Relaxed surfaces of CaLaN4 (P4/mmm)

Miller indices refer to the conventional cell with roughly a = 3.7 Å, c = 6.1 Å. A slab's termination, or an adsorbate's site, needn't be the most stable one. Unless it was free, the lattice is the bulk crystal's, which may come from another functional.

A (110) slab (4 Ca, 4 La and 16 N atoms), relaxed in r2SCAN+rVV10:
24
Lattice="5.1719 0 0 0 6.1335 0 0 0 23.3978" pbc="T T F"
N 2.586 2.425 7.765
N 2.586 3.709 7.765
Ca 2.586 0 7.948
N 0 0.618 7.854
N 0 5.515 7.854
La 0 3.067 7.961
Ca 0 0 10.415
N 2.586 0.627 10.359
N 0 2.381 10.378
N 0 3.753 10.378
N 2.586 5.506 10.359
La 2.586 3.067 10.488
La 0 3.067 12.91
Ca 2.586 0 12.98
N 0 0.627 13.038
N 2.586 2.381 13.02
N 2.586 3.753 13.02
N 0 5.506 13.038
Ca 0 0 15.448
La 2.586 3.067 15.437
N 2.586 0.618 15.542
N 2.586 5.515 15.542
N 0 2.425 15.633
N 0 3.709 15.633

A (001) slab (4 Ca, 4 La and 16 N atoms), relaxed in r2SCAN+rVV10 with the first 12 atoms held:
24
Lattice="5.1719 0 0 0 5.1719 0 0 0 26.1263" pbc="T T F"
N 0 0 10.843
N 2.586 2.586 10.843
La 2.586 0 11.508
La 0 2.586 11.508
N 0 0 12.173
N 2.586 2.586 12.173
N 2.586 0 13.953
N 0 2.586 13.953
Ca 0 0 14.575
Ca 2.586 2.586 14.575
N 2.586 0 15.196
N 0 2.586 15.196
N 2.586 0 7.736
N 0 2.586 7.736
Ca 0 0 8.586
Ca 2.586 2.586 8.586
N 2.586 0 8.988
N 0 2.586 8.988
N 0 0 16.901
N 2.586 2.586 16.901
La 2.586 0 17.6
La 0 2.586 17.6
N 0 0 18.228
N 2.586 2.586 18.228

A (101) slab (8 Ca, 8 La and 32 N atoms, net moment 0.5 μB), relaxed in r2SCAN+rVV10 with the first 24 atoms held:
48
Lattice="7.3142 0 0 3.6571 7.141 0 0 0 26.9745" pbc="T T F"
La 1.829 1.698 10.961
La 5.486 1.698 10.961
Ca 3.657 5.268 10.961
Ca 7.314 5.268 10.961
N 3.657 0.19 12.191
N 7.314 0.19 12.191
N 5.486 3.798 12.214
N 9.143 3.798 12.214
N 5.486 4.865 12.85
N 9.143 4.865 12.85
N 3.657 1.332 12.872
N 7.314 1.332 12.872
Ca 3.657 3.395 14.102
Ca 7.314 3.395 14.102
La 5.486 6.966 14.102
La 9.143 6.966 14.102
N 3.657 5.458 15.332
N 7.314 5.458 15.332
N 1.829 1.925 15.355
N 5.486 1.925 15.355
N 1.829 2.992 15.991
N 5.486 2.992 15.991
N 3.657 6.6 16.013
N 7.314 6.6 16.013
La 5.486 3.589 8.063
La 9.143 3.591 8.063
Ca 3.656 7.14 8.303
Ca 7.315 7.14 8.303
N 5.486 5.699 8.809
N 9.143 5.699 8.811
N 3.656 2.037 9.094
N 7.315 2.037 9.094
N 3.654 3.342 9.587
N 7.317 3.342 9.587
N 5.486 6.61 9.805
N 9.143 6.612 9.807
Ca 3.657 1.52 16.991
Ca 7.314 1.52 16.991
La 5.486 5.087 17.057
La 9.143 5.086 17.057
N 1.829 0.188 18.449
N 5.486 0.188 18.449
N 3.657 3.419 18.439
N 7.314 3.419 18.439
N 1.829 1.186 18.998
N 5.486 1.186 18.999
N 3.657 4.408 19.043
N 7.314 4.408 19.043

A (101) slab (8 Ca, 8 La and 32 N atoms), relaxed in r2SCAN+rVV10:
48
Lattice="7.3142 0 0 3.6571 7.141 0 0 0 28.8856" pbc="T T F"
N 7.351 2.353 7.893
N 5.24 5.465 8.072
N 7.401 3.393 8.426
N 5.399 6.5 8.526
La 1.877 1.727 9.856
La 5.542 1.773 9.908
Ca 7.295 5.193 10.038
Ca 3.69 5.312 10.186
N 9.216 3.821 10.748
N 5.448 3.81 10.759
N 3.656 0.144 10.89
N 7.261 0.208 11.005
N 7.44 1.513 11.419
N 3.76 1.371 11.531
N 5.532 4.801 11.646
N 9.181 4.76 11.676
Ca 3.717 3.424 12.838
Ca 7.352 3.523 12.847
La 5.526 6.944 12.781
La 9.132 6.91 12.79
N 5.497 1.902 14.135
N 3.737 5.45 14.054
N 7.362 5.539 14.084
N 1.817 1.927 14.164
N 1.819 3.02 14.736
N 5.504 2.991 14.72
N 3.608 6.532 14.762
N 7.227 6.583 14.848
Ca 7.278 1.394 16.014
Ca 3.611 1.483 16.045
La 5.446 5.102 16.109
La 9.152 5.163 16.078
N 1.78 0.109 17.22
N 5.452 0.171 17.21
N 3.562 3.527 17.368
N 7.187 3.401 17.457
N 7.355 4.705 17.878
N 3.644 4.779 17.963
N 1.857 1.101 18.099
N 5.406 1.095 18.166
Ca 7.278 6.743 18.693
Ca 3.661 6.867 18.828
La 1.768 3.144 18.955
La 5.427 3.188 19.024
N 5.566 5.566 20.345
N 7.24 1.521 20.457
N 5.728 6.601 20.799
N 7.287 2.552 20.999

A (312) slab (10 Ca, 10 La and 40 N atoms, net moment 0.1 μB), relaxed in r2SCAN+rVV10 with the first 24 atoms held:
60
Lattice="8.023 0 0 -1.355 9.4489 0 0 0 26.6955" pbc="T T F"
N 6.187 4.127 11.301
N 2.142 4.15 11.285
N 2.859 7.89 11.929
N 6.837 7.914 11.914
Ca 0 2.831 12.148
La 4.011 2.831 12.148
N -0.169 7.197 12.383
N 3.809 7.22 12.368
N 1.836 1.535 12.996
N 5.881 1.511 13.011
Ca 1.667 5.901 13.23
La 5.678 5.901 13.23
N 6.831 0.841 13.45
N 2.853 0.818 13.465
N -0.475 4.581 14.093
N 3.503 4.605 14.078
La -0.678 8.971 14.313
Ca 3.334 8.971 14.313
N 0.475 3.911 14.532
N 4.52 3.888 14.547
N 1.192 7.651 15.175
N 5.17 7.675 15.16
La 2.344 2.592 15.395
Ca 6.356 2.592 15.395
La 2.679 9.275 8.052
Ca -1.272 9.321 8.219
N 4.643 8.242 8.581
N 0.56 8.136 8.766
La 5.693 2.96 9.091
N 1.627 7.396 9.076
Ca 1.705 2.892 9.245
N 5.527 7.522 9.178
N 7.594 1.889 9.481
N 3.509 1.746 9.729
La -0.607 6.279 10.043
Ca 3.549 6.351 10.022
N 4.663 1.043 10.092
N 0.422 1.14 10.25
N 5.24 4.912 10.747
N 1.163 4.802 10.851
La 0.957 9.321 11.076
Ca 5.133 9.292 11.059
N 2.161 7.006 15.738
N 6.192 7.149 15.913
N 0.189 1.316 16.19
N 4.276 1.281 16.151
Ca 0.055 5.79 16.298
La 4.019 5.788 16.361
N 5.203 0.643 16.671
N 1.19 0.713 16.767
N 6.013 4.332 17.332
Ca 1.71 8.907 17.285
N 1.698 4.476 17.39
La 5.763 8.918 17.465
N 6.871 3.712 17.767
N 2.566 3.851 17.843
N -0.232 7.472 18.421
N 3.413 7.715 18.451
N 0.666 6.829 18.727
N 4.293 7.074 18.867

A (111) slab (10 Ca, 10 La and 40 N atoms), relaxed in r2SCAN+rVV10:
60
Lattice="5.1719 0 0 0 13.3127 0 0 0 28.0367" pbc="T T F"
N 2.586 5.074 7.84
N 2.586 6.183 8.328
Ca 0 5.848 8.365
N 0 8.008 9.012
N 2.586 1.383 9.06
La 0 1.897 9.356
La 2.586 8.487 9.37
N 0 9.219 9.434
N 2.586 2.507 9.611
N 0 4.083 9.948
N 2.586 10.737 10.225
Ca 2.586 4.672 10.564
N 0 5.187 10.641
Ca 0 11.279 10.609
N 2.586 11.815 10.792
N 0 0.162 11.262
N 2.586 6.841 11.429
La 2.586 0.792 11.716
N 0 1.476 11.717
La 0 7.393 11.699
N 2.586 8.137 11.789
N 2.586 3.065 12.638
N 0 9.672 12.627
Ca 0 3.673 12.759
Ca 2.586 10.292 12.9
N 2.586 4.214 13.12
N 0 10.852 13.063
N 0 5.84 13.792
N 2.586 12.489 13.782
La 0 13.132 13.928
La 2.586 6.459 14.104
N 2.586 0.439 14.24
N 0 7.103 14.25
N 0 2.066 14.912
N 2.586 8.74 14.969
Ca 0 9.3 15.132
Ca 2.586 2.606 15.273
N 0 3.214 15.394
N 2.586 9.92 15.405
N 0 11.455 16.244
N 2.586 4.803 16.315
La 0 5.487 16.316
La 2.586 12.199 16.333
N 0 12.751 16.603
N 2.586 6.117 16.771
N 0 7.776 17.241
N 2.586 1.092 17.391
Ca 2.586 8.313 17.423
Ca 0 1.608 17.468
N 0 8.854 17.808
N 2.586 2.196 18.085
N 0 3.772 18.421
N 2.586 10.372 18.598
La 2.586 4.382 18.676
La 0 11.104 18.662
N 0 4.896 18.973
N 2.586 11.584 19.02
N 0 0.096 19.704
Ca 2.586 0.431 19.667
N 0 1.205 20.192

A (312) slab (10 Ca, 10 La and 40 N atoms, net moment 1.1 μB), relaxed in r2SCAN+rVV10:
60
Lattice="8.023 0 0 -1.355 9.4489 0 0 0 25.8481" pbc="T T F"
N 3.536 9.162 7.481
N -0.7 7.729 7.758
N 4.127 8.285 7.863
La 3.951 2.559 8.163
N 0.158 7.064 8.191
Ca -0.001 2.582 8.405
N 3.652 4.836 8.623
N 1.849 1.44 8.9
N 5.914 1.686 8.965
La 5.626 5.958 9.192
N 2.849 0.84 9.536
N 6.81 0.94 9.53
Ca 1.659 5.709 9.451
N -0.608 4.549 9.754
N 3.7 4.396 10.011
La -0.673 9.01 10.191
Ca 3.492 9.241 10.332
N 0.379 3.918 10.393
N 5.132 7.734 11.019
N 1.09 7.601 11.11
La 2.295 2.68 11.296
Ca 6.565 2.536 11.366
N 6.059 6.882 11.519
N 2.113 7.025 11.507
N 0.301 1.194 12.126
N 4.305 1.475 12.162
Ca -0.126 5.614 12.339
La 3.981 5.708 12.407
N 1.291 0.527 12.684
N 5.187 0.744 12.696
N 5.86 4.202 13.154
N 1.73 4.42 13.171
La 5.711 8.691 13.441
Ca 1.788 8.781 13.501
N 6.74 3.468 13.686
N 2.725 3.76 13.717
N -0.447 7.361 14.337
N 3.629 7.512 14.332
La 0.734 2.262 14.547
Ca 4.477 2.404 14.48
N 0.579 6.794 14.74
N 4.553 6.658 14.828
N 2.651 1.022 15.459
Ca 6.2 5.153 15.512
La 2.33 5.39 15.673
N 7.342 0.535 15.827
N 3.639 0.396 16.107
N 4.227 4.007 16.317
N 0.169 4.103 16.308
Ca 0.017 8.681 16.395
La 4.069 8.434 16.66
N 5.126 3.266 16.876
N 1.173 3.504 16.946
N 7.403 0.113 17.219
Ca 3.02 2.361 17.446
La 7.095 2.383 17.674
N 1.516 7.328 17.663
N 5.575 6.136 17.975
N 2.372 6.664 18.103
N 6.166 5.26 18.356

A (100) slab (6 Ca, 6 La and 24 N atoms, net moment 1.8 μB), relaxed in r2SCAN+rVV10:
36
Lattice="6.1335 0 0 0 7.3142 0 0 0 26.6113" pbc="T T F"
N 0.608 5.486 7.837
N 5.526 5.486 7.837
La 3.067 5.486 8.017
N 2.406 3.758 9.637
N 3.727 3.758 9.637
N 2.406 7.214 9.637
N 3.727 7.214 9.637
Ca 0 3.825 9.835
Ca 0 7.146 9.835
La 3.067 1.829 11.302
N 0.625 1.829 11.386
N 5.509 1.829 11.386
N 0.646 5.486 11.566
La 3.067 5.486 11.597
N 5.488 5.486 11.566
N 2.409 0.128 13.3
N 3.724 0.128 13.3
N 2.409 3.529 13.3
N 3.724 3.529 13.3
Ca 0 3.674 13.305
Ca 0 7.297 13.305
La 3.067 5.486 15.032
N 0.644 5.486 15.056
N 5.49 5.486 15.056
N 0.626 1.829 15.218
N 5.507 1.829 15.218
La 3.067 1.829 15.28
Ca 0 3.811 16.786
Ca 0 7.161 16.786
N 2.408 3.751 16.975
N 3.726 3.751 16.975
N 2.408 7.22 16.975
N 3.726 7.22 16.975
La 3.067 5.486 18.598
N 0.608 5.486 18.762
N 5.525 5.486 18.762

A (112) slab (6 Ca, 6 La and 24 N atoms), relaxed in r2SCAN+rVV10:
36
Lattice="5.1719 0 0 0 8.023 0 0 0 26.382" pbc="T T F"
N 2.586 4.179 7.81
N 2.586 0.222 7.968
La 0 0.711 8.349
Ca 0 4.745 8.563
N 2.586 5.011 8.669
N 2.586 1.166 8.8
N 0 2.608 9.544
N 0 6.582 9.748
Ca 2.586 2.964 10.349
La 2.586 6.984 10.349
N 0 7.716 10.528
N 0 3.427 10.558
N 2.586 4.801 11.771
N 2.586 0.852 11.909
La 0 5.3 12.124
Ca 0 1.444 12.183
N 2.586 5.832 12.634
N 2.586 1.838 12.667
N 0 3.235 13.744
N 0 7.228 13.71
Ca 2.586 7.623 14.194
La 2.586 3.766 14.253
N 0 0.19 14.469
N 0 4.265 14.607
N 2.586 5.639 15.82
N 2.586 1.35 15.85
La 0 2.082 16.029
Ca 0 6.102 16.029
N 2.586 2.483 16.63
N 2.586 6.458 16.834
N 0 7.901 17.578
N 0 4.055 17.708
Ca 2.586 4.32 17.815
La 2.586 0.331 18.03
N 0 0.822 18.41
N 0 4.886 18.567

A (102) slab (10 Ca, 10 La and 40 N atoms, net moment 2.9 μB), relaxed in r2SCAN+rVV10 with the first 24 atoms held:
60
Lattice="7.3142 0 0 0 9.5455 0 0 0 27.8989" pbc="T T F"
N 1.829 5.741 11.821
N 5.486 5.741 11.821
N 0 8.287 12.01
N 3.657 8.287 12.01
Ca 0 3.941 12.52
Ca 3.657 3.941 12.52
N 0 9.141 13.029
N 3.657 9.141 13.029
N 1.829 2.141 13.219
N 5.486 2.141 13.219
La 1.829 7.313 13.695
La 5.486 7.313 13.695
N 1.829 2.939 14.171
N 5.486 2.939 14.171
N 0 5.484 14.36
N 3.657 5.484 14.36
Ca 0 1.139 14.87
Ca 3.657 1.139 14.87
N 0 6.339 15.379
N 3.657 6.339 15.379
N 1.829 8.884 15.569
N 5.486 8.884 15.569
La 1.829 4.511 16.045
La 5.486 4.511 16.045
Ca 3.677 9.25 8.191
Ca 7.295 9.25 8.191
N 1.829 7.631 8.31
N 5.486 7.45 8.487
La 5.486 3.22 9.221
La 1.829 3.242 9.251
N 1.829 8.234 9.439
N 5.486 8.234 9.486
N 3.663 1.371 9.618
N 7.308 1.371 9.618
Ca 0.028 6.707 10.43
Ca 3.629 6.707 10.43
N 3.668 2.457 10.525
N 7.303 2.457 10.525
N 1.829 4.986 10.733
N 5.486 4.976 10.781
La 1.829 0.482 11.308
La 5.486 0.506 11.314
N 1.829 0.138 16.574
N 5.486 0.136 16.579
N 3.658 2.809 16.582
N 7.313 2.809 16.582
Ca 3.659 7.981 16.977
Ca 7.312 7.981 16.977
N 0.002 3.398 17.829
N 3.655 3.398 17.829
N 1.829 6.243 18.013
N 5.486 6.227 18.029
La 1.829 1.859 18.181
La 5.486 1.86 18.175
N 1.829 7.025 18.837
N 5.486 6.997 18.861
N 3.661 9.317 19.017
N 7.31 9.317 19.017
N 0.008 0.545 19.87
N 3.649 0.545 19.87

A (114) slab (8 Ca, 8 La and 32 N atoms), relaxed in r2SCAN+rVV10:
48
Lattice="5.1719 0 0 0 12.0256 0 0 0 26.0165" pbc="T T F"
N 0 4.561 7.922
N 2.586 10.965 7.977
La 0 11.259 8.497
Ca 2.586 5.173 8.635
N 0 5.354 8.859
N 2.586 11.662 9.028
N 2.586 2.706 9.144
N 0 8.877 9.172
La 2.586 9.121 9.906
Ca 0 3.122 9.981
N 2.586 3.345 10.227
N 0 9.68 10.311
N 0 0.666 10.382
N 2.586 6.541 10.362
La 0 6.948 10.834
Ca 2.586 0.89 11.039
N 0 1.193 11.532
N 2.586 7.26 11.541
N 0 4.362 11.836
N 2.586 10.45 11.904
La 2.586 4.792 12.31
Ca 0 10.779 12.39
N 0 5.085 12.915
N 0 8.099 13.038
N 2.586 11.091 12.973
N 2.586 2.078 13.096
Ca 2.586 8.409 13.621
La 0 2.371 13.701
N 0 8.738 14.108
N 2.586 2.801 14.176
N 2.586 5.97 14.479
N 0 11.928 14.47
Ca 0 6.274 14.973
La 2.586 0.215 15.177
N 0 0.622 15.649
N 2.586 6.497 15.63
N 2.586 9.508 15.7
N 0 3.817 15.784
Ca 2.586 4.041 16.031
La 0 10.066 16.106
N 2.586 10.311 16.838
N 0 4.457 16.867
N 0 7.527 16.985
N 2.586 1.809 17.151
Ca 0 1.99 17.376
La 2.586 7.93 17.514
N 0 8.224 18.036
N 2.586 2.601 18.09

A (201) slab (12 Ca, 12 La and 48 N atoms, net moment 0.8 μB), relaxed in r2SCAN+rVV10 with the first 28 atoms held:
72
Lattice="7.3142 0 0 3.6571 12.8005 0 0 0 25.6452" pbc="T T F"
N 3.657 8.409 10.816
N 7.314 8.409 10.816
N 1.829 3.715 11.325
N 5.486 3.715 11.325
Ca 3.657 10.711 11.502
Ca 7.314 10.711 11.502
N 1.829 4.906 11.68
N 5.486 4.906 11.68
N 3.657 0.212 12.188
N 7.314 0.212 12.188
La 5.486 7.25 12.378
La 9.143 7.25 12.378
N 3.657 1.487 12.568
N 7.314 1.487 12.568
N 5.486 9.593 13.077
N 9.143 9.593 13.077
Ca 3.657 3.788 13.254
Ca 7.314 3.788 13.254
N 5.486 10.784 13.432
N 9.143 10.784 13.432
N 3.657 6.09 13.941
N 7.314 6.09 13.941
La 1.829 0.327 14.131
La 5.486 0.327 14.131
N 3.657 7.364 14.321
N 7.314 7.364 14.321
N 1.829 2.671 14.829
N 5.486 2.671 14.829
N 1.822 4.742 7.873
N 5.472 4.743 7.875
N 1.822 5.844 8.181
N 5.474 5.846 8.183
Ca 3.615 11.903 8.403
Ca 7.272 11.9 8.4
N 3.643 1.454 8.657
N 7.299 1.457 8.659
N 3.639 2.589 9.042
N 7.295 2.594 9.041
La 5.475 8.353 9.146
La 9.132 8.351 9.145
N 5.441 10.646 9.318
N 9.099 10.643 9.31
Ca 3.644 4.831 9.92
Ca 7.3 4.832 9.921
N 5.446 11.888 9.87
N 9.103 11.883 9.871
N 3.636 7.078 10.41
N 7.292 7.078 10.409
La 1.835 1.326 10.71
La 5.491 1.324 10.71
Ca 3.656 9.554 15.012
Ca 7.312 9.554 15.012
N 1.83 3.908 15.219
N 5.486 3.908 15.222
La 1.828 6.139 15.763
La 5.485 6.134 15.764
N 3.658 11.787 15.927
N 7.317 11.788 15.926
N 3.653 0.391 16.109
N 7.317 0.391 16.109
Ca 3.658 2.629 16.352
Ca 7.311 2.628 16.352
N 5.487 8.507 16.524
N 9.143 8.515 16.532
N 5.491 9.605 17.004
N 9.147 9.607 17.027
La 5.486 11.976 17.403
La 9.143 11.982 17.405
N 3.652 4.702 17.493
N 7.315 4.702 17.493
N 3.652 5.799 17.865
N 7.316 5.798 17.866

A (201) slab (12 Ca, 12 La and 48 N atoms, net moment 0.2 μB), relaxed in r2SCAN+rVV10 with the first 30 atoms held:
72
Lattice="7.3142 0 0 3.6571 12.8005 0 0 0 26.3314" pbc="T T F"
N 1.829 4.76 11.147
N 5.486 4.76 11.147
Ca 3.657 11.756 11.325
Ca 7.314 11.756 11.325
N 1.829 5.951 11.502
N 5.486 5.951 11.502
N 3.657 1.257 12.011
N 7.314 1.257 12.011
La 5.486 8.294 12.201
La 9.143 8.294 12.201
N 3.657 2.531 12.391
N 7.314 2.531 12.391
N 5.486 10.638 12.9
N 9.143 10.638 12.9
Ca 3.657 4.833 13.077
Ca 7.314 4.833 13.077
N 5.486 11.828 13.254
N 9.143 11.828 13.254
N 3.657 7.135 13.763
N 7.314 7.135 13.763
La 1.829 1.372 13.953
La 5.486 1.372 13.953
N 3.657 8.409 14.143
N 7.314 8.409 14.143
N 1.829 3.715 14.652
N 5.486 3.715 14.652
Ca 3.657 10.711 14.829
Ca 7.314 10.711 14.829
N 1.829 4.906 15.007
N 5.486 4.906 15.007
Ca 3.657 0.217 8.246
Ca 7.314 0.217 8.246
N 3.656 2.586 8.511
N 7.315 2.586 8.511
N 3.652 3.747 8.853
N 7.32 3.747 8.853
La 5.486 9.473 8.909
La 9.143 9.467 8.899
N 9.143 11.717 9.034
N 5.486 11.724 9.062
N 1.829 0.134 9.716
N 5.486 0.12 9.709
Ca 3.663 5.906 9.876
Ca 7.308 5.906 9.876
N 3.656 8.128 10.269
N 7.315 8.128 10.269
N 3.652 9.519 10.449
N 7.319 9.519 10.449
La 1.829 2.403 10.507
La 5.486 2.399 10.527
La 5.486 7.215 15.545
La 9.143 7.226 15.544
N 3.652 0.053 15.719
N 7.319 0.053 15.719
N 3.664 1.438 15.861
N 7.307 1.438 15.861
Ca 3.665 3.721 16.361
Ca 7.306 3.721 16.361
N 5.486 9.585 16.371
N 9.143 9.578 16.372
N 5.486 10.699 16.785
N 9.143 10.701 16.774
La 1.829 0.344 17.225
La 5.486 0.326 17.228
N 3.673 5.905 17.289
N 7.298 5.905 17.289
N 3.677 6.975 17.716
N 7.294 6.975 17.716
N 1.829 2.782 18.092
N 5.486 2.761 18.113
N 1.829 3.915 18.317
N 5.486 3.895 18.343

A (100) slab (6 Ca, 6 La and 24 N atoms), relaxed in r2SCAN+rVV10 with the first 12 atoms held:
36
Lattice="6.1335 0 0 0 7.3142 0 0 0 24.7827" pbc="T T F"
N 0.621 1.829 11.477
La 3.067 1.829 11.477
N 5.512 1.829 11.477
N 0.621 5.486 11.477
La 3.067 5.486 11.477
N 5.512 5.486 11.477
Ca 0 0 13.306
N 2.402 0 13.306
N 3.732 0 13.306
Ca 0 3.657 13.306
N 2.402 3.657 13.306
N 3.732 3.657 13.306
N 0.604 1.829 7.747
N 5.529 1.829 7.747
N 0.604 5.486 7.747
N 5.529 5.486 7.747
La 3.067 1.829 8.076
La 3.067 5.486 8.076
Ca 0 0 9.556
N 2.365 0 9.577
N 3.769 0 9.577
Ca 0 3.657 9.556
N 2.365 3.657 9.577
N 3.769 3.657 9.577
La 3.067 1.829 15.057
La 3.067 5.486 15.057
N 0.654 1.829 15.212
N 5.479 1.829 15.212
N 0.654 5.486 15.212
N 5.479 5.486 15.212
Ca 0 0 16.65
Ca 0 3.657 16.65
N 2.469 0 17.089
N 3.664 0 17.089
N 2.469 3.657 17.089
N 3.664 3.657 17.089

A (103) slab (12 Ca, 12 La and 48 N atoms, net moment 3.5 μB), relaxed in r2SCAN+rVV10 with the first 30 atoms held:
72
Lattice="7.3142 0 0 3.6571 12.5693 0 0 0 27.8201" pbc="T T F"
N 1.829 4.286 11.739
N 5.486 4.286 11.739
N 3.657 10.549 11.701
N 7.314 10.549 11.701
N 1.829 4.892 12.824
N 5.486 4.892 12.824
N 3.657 11.198 12.862
N 7.314 11.198 12.862
Ca 3.657 2.993 13.174
Ca 7.314 2.993 13.174
La 5.486 9.278 13.174
La 9.143 9.278 13.174
N 1.829 1.094 13.524
N 5.486 1.094 13.524
N 3.657 7.357 13.485
N 7.314 7.357 13.485
N 1.829 1.7 14.608
N 5.486 1.7 14.608
N 3.657 8.006 14.646
N 7.314 8.006 14.646
La 1.829 6.086 14.958
La 5.486 6.086 14.958
Ca 3.657 12.37 14.958
Ca 7.314 12.37 14.958
N 3.657 4.165 15.27
N 7.314 4.165 15.27
N 5.486 10.471 15.308
N 9.143 10.471 15.308
N 5.486 11.077 16.393
N 9.143 11.077 16.393
N 5.486 10.419 8.1
N 9.143 10.402 8.092
Ca 3.655 12.16 8.157
Ca 7.316 12.16 8.157
N 5.486 10.942 9.267
N 9.143 10.94 9.256
N 3.653 1.023 9.822
N 7.318 1.023 9.822
La 1.829 2.871 9.811
La 5.486 2.878 9.825
Ca 3.658 9.263 9.82
Ca 7.313 9.263 9.82
N 5.486 7.238 9.927
N 9.143 7.243 9.926
N 3.656 1.892 10.945
N 7.316 1.892 10.945
N 5.486 7.918 10.983
N 9.143 7.932 10.974
La 5.486 12.393 11.366
La 9.143 12.37 11.359
Ca 3.663 6.198 11.598
Ca 7.308 6.198 11.598
N 3.663 4.778 16.421
N 7.309 4.778 16.421
Ca 3.656 9.312 16.526
Ca 7.315 9.312 16.526
La 5.486 2.848 16.792
La 1.829 2.889 16.768
N 3.665 0.888 17.039
N 7.306 0.888 17.039
N 5.486 7.418 17.213
N 9.143 7.419 17.188
N 3.652 1.783 18.105
N 7.32 1.783 18.105
N 9.143 8.031 18.148
N 5.486 8.024 18.173
La 9.143 12.432 18.304
La 5.486 12.475 18.288
N 3.653 10.299 18.725
N 7.318 10.299 18.725
N 3.666 10.883 19.724
N 7.305 10.883 19.724
